Relaxed structures: I41md NbP(103) on Fm-3m CaS(100)

5 cells of NbP(103) on 8 of CaS(100), with [3-1-1] along [011]; the film is strained by +3.7% and −1.4% in the plane and −0.5% along its normal. The learned potential PET-MAD placed the film on the substrate, for up to three pairs of terminations. DFT then relaxed up to 6 Å on each side of the interface, with the rest of the substrate held and the rest of the film rigid, and the same atoms of each slab alone.

The interface (56 Ca, 50 Nb, 50 P and 56 S atoms), relaxed in r2SCAN+rVV10:
212
Lattice="-8.0386 0 0 -4.0193 -16.0772 0 0 0 44.8" pbc="T T F"
S -10.045 -14.069 7.221
S -6.026 -14.069 7.221
S -10.045 -10.05 7.221
S -6.026 -10.05 7.221
S -6.026 -6.031 7.221
S -2.006 -6.031 7.221
S -6.026 -2.012 7.221
S -2.006 -2.012 7.221
Ca -8.035 -12.061 7.303
Ca -4.016 -12.061 7.303
Ca -8.035 -8.041 7.303
Ca -4.016 -8.041 7.303
Ca -8.035 -4.022 7.303
Ca -4.016 -4.022 7.303
Ca -8.035 -0.003 7.303
Ca -4.016 -0.003 7.303
Ca -10.046 -14.068 10.062
Ca -6.027 -14.068 10.062
S -8.038 -12.058 10.096
S -4.019 -12.058 10.096
Ca -10.046 -10.049 10.062
Ca -6.027 -10.049 10.062
S -8.038 -8.039 10.096
S -4.019 -8.039 10.096
Ca -6.027 -6.03 10.062
Ca -2.007 -6.03 10.062
S -8.038 -4.02 10.096
S -4.019 -4.02 10.096
Ca -6.027 -2.01 10.062
Ca -2.007 -2.01 10.062
S -4.019 -0.001 10.096
S 0 -0.001 10.096
S -10.048 -14.067 12.919
S -6.029 -14.067 12.919
Ca -8.039 -12.058 12.919
Ca -4.019 -12.058 12.919
S -10.048 -10.048 12.919
S -6.029 -10.048 12.919
Ca -8.039 -8.039 12.919
Ca -4.019 -8.039 12.919
S -6.029 -6.029 12.919
S -2.01 -6.029 12.919
Ca -8.039 -4.019 12.919
Ca -4.019 -4.019 12.919
S -6.029 -2.01 12.919
S -2.01 -2.01 12.919
Ca -4.019 0 12.919
Ca 0 0 12.919
Ca -10.048 -14.067 15.761
Ca -6.029 -14.067 15.761
S -8.039 -12.058 15.761
S -4.019 -12.058 15.761
Ca -10.048 -10.048 15.761
Ca -6.029 -10.048 15.761
S -8.039 -8.039 15.761
S -4.019 -8.039 15.761
Ca -6.029 -6.029 15.761
Ca -2.01 -6.029 15.761
S -8.039 -4.019 15.761
S -4.019 -4.019 15.761
Ca -6.029 -2.01 15.761
Ca -2.01 -2.01 15.761
S -4.019 0 15.761
S 0 0 15.761
S -10.048 -14.067 18.603
S -6.029 -14.067 18.603
Ca -8.039 -12.058 18.603
Ca -4.019 -12.058 18.603
S -10.048 -10.048 18.603
S -6.029 -10.048 18.603
Ca -8.039 -8.039 18.603
Ca -4.019 -8.039 18.603
S -6.029 -6.029 18.603
S -2.01 -6.029 18.603
Ca -8.039 -4.019 18.603
Ca -4.019 -4.019 18.603
S -6.029 -2.01 18.603
S -2.01 -2.01 18.603
Ca -4.019 0 18.603
Ca 0 0 18.603
S -8.062 -16.051 21.421
S -4.022 -16.061 21.422
Ca -6.052 -14.065 21.426
S -8.088 -12.046 21.421
Ca -6.013 -10.055 21.432
S -8.05 -8.056 21.419
Ca -5.979 -6.036 21.417
S -8.027 -4.057 21.418
Ca -6.008 -2.016 21.38
Ca -2.007 -2.015 21.422
Ca -10.089 -14.058 21.465
S -4.027 -12.049 21.472
Ca -10.077 -10.056 21.461
S -3.977 -8.051 21.516
Ca -1.994 -6.045 21.467
S -3.972 -4.052 21.463
S -5.968 -1.969 24.076
Ca -4.111 -16.064 24.231
S -6.143 -14.085 24.199
Ca -8.067 -12.074 24.198
S -6.064 -10.076 24.21
Ca -7.916 -8.066 24.166
S -5.908 -6.038 24.173
Ca -7.909 -3.999 24.207
S -1.954 -2.042 24.166
Ca -3.996 -0.032 24.254
S -10.243 -13.94 24.439
Ca -4.196 -12.046 24.38
Ca -3.925 -3.988 24.378
S -10.082 -10.067 24.543
Ca -4.01 -8.056 24.5
S -1.812 -6.134 24.612
P -7.031 -5.644 26.907
P -6.214 -2.61 26.913
P -9.365 -15.55 26.964
P -8.578 -12.203 27.001
P -7.868 -8.848 26.966
Nb -9.946 -10.184 27.229
Nb -10.668 -13.49 27.341
P -5.156 -12.93 27.318
P -4.445 -9.705 27.32
Nb -9.203 -6.839 27.311
P -3.702 -6.548 27.349
P -2.78 -3.373 27.349
P -1.895 -0.138 27.349
Nb -8.294 -3.73 27.621
Nb -7.44 -0.641 27.631
Nb -7.338 -14.182 27.927
Nb -6.596 -10.918 27.917
Nb -5.859 -7.701 27.959
Nb -5.009 -4.514 27.992
Nb -4.132 -1.338 27.991
P -10.683 -11.725 29.182
P -9.911 -8.513 29.181
P -11.471 -14.907 29.302
P -9.132 -5.334 29.333
P -8.309 -2.079 29.441
P -8.187 -15.672 29.846
Nb -4.864 -12.914 29.828
P -7.382 -12.452 29.829
Nb -4.08 -9.724 29.821
P -6.603 -9.25 29.847
Nb -3.303 -6.528 29.857
P -5.823 -6.043 29.869
Nb -2.502 -3.303 29.895
P -5.007 -2.819 29.868
Nb -1.665 -0.059 29.878
Nb -9.605 -13.645 30.442
Nb -8.833 -10.443 30.43
Nb -8.042 -7.256 30.465
Nb -7.227 -4.038 30.496
Nb -6.395 -0.789 30.488
P -4.866 -11.248 31.746
P -5.671 -14.453 31.757
P -4.07 -8.046 31.752
P -3.275 -4.831 31.766
P -2.469 -1.6 31.77
P -10.411 -15.185 32.35
P -9.607 -11.969 32.35
P -8.803 -8.754 32.35
P -7.999 -5.539 32.35
P -7.195 -2.323 32.35
Nb -7.878 -15.678 32.364
Nb -7.074 -12.463 32.364
Nb -6.271 -9.247 32.364
Nb -5.467 -6.032 32.364
Nb -4.663 -2.817 32.364
Nb -3.791 -13.182 32.968
Nb -2.988 -9.967 32.968
Nb -2.184 -6.751 32.968
Nb -1.38 -3.536 32.968
Nb -0.576 -0.32 32.968
P -7.846 -13.987 34.253
P -7.042 -10.772 34.253
P -6.238 -7.556 34.253
P -5.434 -4.341 34.253
P -4.63 -1.125 34.253
P -4.591 -14.708 34.803
P -3.787 -11.493 34.803
P -2.983 -8.277 34.803
P -2.18 -5.062 34.803
P -1.376 -1.846 34.803
Nb -10.067 -15.195 34.893
Nb -9.263 -11.979 34.893
Nb -8.459 -8.764 34.893
Nb -7.655 -5.549 34.893
Nb -6.852 -2.333 34.893
Nb -6.803 -15.925 35.53
Nb -5.999 -12.71 35.53
Nb -5.195 -9.494 35.53
Nb -4.391 -6.279 35.53
Nb -3.588 -3.063 35.53
P -10.12 -13.48 36.868
P -9.317 -10.264 36.868
P -8.513 -7.049 36.868
P -7.709 -3.833 36.868
P -6.905 -0.618 36.868
Nb -4.225 -14.688 37.165
Nb -3.421 -11.473 37.165
Nb -2.617 -8.257 37.165
Nb -1.813 -5.042 37.165
Nb -1.01 -1.827 37.165
Nb -8.871 -15.471 37.522
Nb -8.067 -12.255 37.522
Nb -7.263 -9.04 37.522
Nb -6.46 -5.824 37.522
Nb -5.656 -2.609 37.522
P -6.612 -14.302 37.608
P -5.808 -11.087 37.608
P -5.004 -7.872 37.608
P -4.2 -4.656 37.608
P -3.396 -1.441 37.608

The strained slab of I41md NbP(103) alone (50 Nb and 50 P atoms), relaxed in r2SCAN+rVV10:
100
Lattice="-8.0386 0 0 -4.0193 -16.0772 0 0 0 24" pbc="T T F"
P -9.447 -15.418 6.618
P -8.643 -12.203 6.618
P -7.839 -8.987 6.618
P -7.036 -5.772 6.618
P -6.232 -2.557 6.618
P -5.186 -12.997 7.122
P -4.383 -9.782 7.122
P -3.579 -6.567 7.122
P -2.775 -3.351 7.122
P -1.971 -0.136 7.122
Nb -10.703 -13.432 7.306
Nb -9.899 -10.217 7.306
Nb -9.095 -7.002 7.306
Nb -8.291 -3.786 7.306
Nb -7.487 -0.571 7.306
Nb -7.407 -14.181 7.689
Nb -6.603 -10.965 7.689
Nb -5.799 -7.75 7.689
Nb -4.995 -4.534 7.689
Nb -4.191 -1.319 7.689
P -11.518 -14.952 9.119
P -10.714 -11.737 9.119
P -9.91 -8.521 9.119
P -9.106 -5.306 9.119
P -8.302 -2.09 9.119
P -8.217 -15.695 9.6
Nb -4.907 -12.95 9.64
P -7.413 -12.479 9.6
Nb -4.103 -9.734 9.64
P -6.609 -9.264 9.6
Nb -3.299 -6.519 9.64
P -5.805 -6.049 9.6
Nb -2.495 -3.303 9.64
P -5.001 -2.833 9.6
Nb -1.691 -0.088 9.64
Nb -9.631 -13.684 10.243
Nb -8.827 -10.468 10.243
Nb -8.023 -7.253 10.243
Nb -7.219 -4.037 10.243
Nb -6.415 -0.822 10.243
P -5.693 -14.479 11.541
P -4.889 -11.264 11.541
P -4.086 -8.048 11.541
P -3.282 -4.833 11.541
P -2.478 -1.617 11.541
Nb -7.886 -15.694 12.136
P -10.419 -15.201 12.122
Nb -7.083 -12.479 12.136
P -9.615 -11.985 12.122
Nb -6.279 -9.263 12.136
P -8.811 -8.77 12.122
Nb -5.475 -6.048 12.136
P -8.007 -5.554 12.122
Nb -4.671 -2.833 12.136
P -7.204 -2.339 12.122
Nb -3.8 -13.198 12.74
Nb -2.996 -9.982 12.74
Nb -2.192 -6.767 12.74
Nb -1.388 -3.552 12.74
Nb -0.584 -0.336 12.74
P -7.854 -14.003 14.025
P -7.05 -10.788 14.025
P -6.246 -7.572 14.025
P -5.442 -4.357 14.025
P -4.639 -1.141 14.025
P -4.599 -14.724 14.575
P -3.796 -11.509 14.575
P -2.992 -8.293 14.575
P -2.188 -5.078 14.575
P -1.384 -1.862 14.575
Nb -10.075 -15.211 14.665
Nb -9.271 -11.995 14.665
Nb -8.468 -8.78 14.665
Nb -7.664 -5.564 14.665
Nb -6.86 -2.349 14.665
Nb -6.811 -15.941 15.302
Nb -6.007 -12.725 15.302
Nb -5.203 -9.51 15.302
Nb -4.4 -6.295 15.302
Nb -3.596 -3.079 15.302
P -10.129 -13.496 16.64
P -9.325 -10.28 16.64
P -8.521 -7.065 16.64
P -7.717 -3.849 16.64
P -6.913 -0.634 16.64
Nb -4.233 -14.704 16.937
Nb -3.429 -11.489 16.937
Nb -2.625 -8.273 16.937
Nb -1.822 -5.058 16.937
Nb -1.018 -1.842 16.937
Nb -8.879 -15.486 17.294
Nb -8.076 -12.271 17.294
Nb -7.272 -9.056 17.294
Nb -6.468 -5.84 17.294
Nb -5.664 -2.625 17.294
P -6.62 -14.318 17.38
P -5.816 -11.103 17.38
P -5.012 -7.887 17.38
P -4.208 -4.672 17.38
P -3.404 -1.456 17.38
